Relaxed surfaces of YSbSe3 (R3m)

Miller indices refer to the conventional cell with roughly a = 4.1 Å, c = 29.4 Å. A slab's termination, or an adsorbate's site, needn't be the most stable one. Unless it was free, the lattice is the bulk crystal's, which may come from another functional.

A (0001) slab (2 Sb, 6 Se and 2 Y atoms), relaxed in r2SCAN with the first 4 atoms held:
10
Lattice="4.097 0 0 -2.0485 3.5481 0 0 0 31.8129" pbc="T T F"
Y 0 0 12.929
Se 2.049 1.183 14.347
Se 0 2.365 17.466
Sb 0 0 18.936
Se 0 0 7.671
Sb 2.049 1.183 9.139
Se 0 2.365 11.079
Se 2.049 1.183 20.873
Y 0 2.365 22.739
Se 0 0 24.116

A (11-20) slab (6 Sb, 18 Se and 6 Y atoms), relaxed in r2SCAN:
30
Lattice="7.0962 0 0 2.3654 9.8158 0 0 0 25.5425" pbc="T T F"
Se 4.695 1.046 7.18
Se 4.518 7.983 7.609
Se 2.399 4.631 7.654
Sb 7.432 6.152 7.72
Y 9.413 9.813 7.802
Se 6.02 4.677 9.289
Sb 3.751 6.122 9.318
Y 3.52 0.045 9.401
Se 8.193 8.013 9.569
Se 1.113 1.471 9.693
Se 4.661 1.397 11.575
Se 4.621 8.061 11.824
Y 7.091 0.077 11.862
Se 2.258 4.506 11.975
Sb 7.186 6.011 11.981
Se 5.806 4.506 13.568
Sb 3.638 6.011 13.561
Y 3.542 0.077 13.681
Se 8.169 8.061 13.719
Se 1.113 1.397 13.968
Se 4.661 1.471 15.85
Se 4.644 8.013 15.973
Y 7.068 0.045 16.142
Sb 7.299 6.122 16.224
Se 2.472 4.677 16.253
Y 5.865 9.813 17.741
Sb 3.884 6.152 17.823
Se 5.947 4.631 17.889
Se 8.066 7.983 17.934
Se 1.147 1.046 18.362

A (0 1 -1 11) slab (6 Sb, 18 Se and 6 Y atoms), relaxed in r2SCAN with the first 12 atoms held:
30
Lattice="4.097 0 0 2.0485 16.2973 0 0 0 28.4819" pbc="T T F"
Se 4.097 8.905 11.924
Se 4.097 3.25 12.284
Sb 2.049 10.735 12.386
Se 4.097 12.873 13.256
Y 2.049 14.917 14.001
Se 2.049 6.072 14.061
Se 2.049 0.418 14.421
Sb 4.097 7.902 14.523
Se 2.049 10.04 15.393
Y 4.097 12.084 16.138
Se 4.097 3.24 16.198
Se 2.049 13.883 16.558
Se 4.098 14.531 7.787
Sb 4.098 0.11 8.409
Se 2.049 2.143 8.99
Se 2.047 6.035 9.532
Y 4.096 4.356 9.719
Se 2.049 11.657 9.715
Sb 4.097 13.424 10.204
Se 2.049 15.736 10.971
Y 2.048 1.524 11.861
Sb 2.048 5.002 16.829
Se 4.097 7.302 17.518
Se 2.047 0.396 18.1
Y 2.048 9.307 18.367
Sb 4.096 1.967 18.629
Se 4.097 11.097 18.718
Se 2.048 4.419 19.588
Y 4.097 6.365 20.125
Se 2.048 8.06 20.884

A (01-18) slab (6 Sb, 18 Se and 6 Y atoms), relaxed in r2SCAN with the first 10 atoms held:
30
Lattice="4.097 0 0 0 13.6335 0 0 0 29.3145" pbc="T T F"
Se 0 12.491 12.759
Sb 2.049 0.738 12.928
Se 0 2.986 13.452
Y 2.049 5.121 13.868
Se 0 6.963 14.001
Se 2.049 10.029 15.314
Sb 0 11.909 15.483
Se 2.049 0.523 16.007
Y 0 2.659 16.423
Se 2.049 4.501 16.555
Se 0 3.895 7.814
Sb 2.049 5.828 8.159
Se 0 7.971 8.411
Se 0 11.922 8.45
Y 2.049 10.245 8.783
Se 2.049 1.258 10.125
Sb 0 3.08 10.355
Se 2.049 5.605 10.784
Y 0 7.803 11.337
Se 2.049 9.616 11.483
Se 0 7.612 18.044
Sb 2.049 9.454 18.3
Se 0 11.819 18.579
Y 2.049 0.293 19.061
Se 0 2.115 19.133
Se 2.049 5.103 20.282
Sb 0 6.73 20.615
Se 2.049 9.336 21.099
Y 0 11.351 21.305
Se 2.049 13.147 21.766
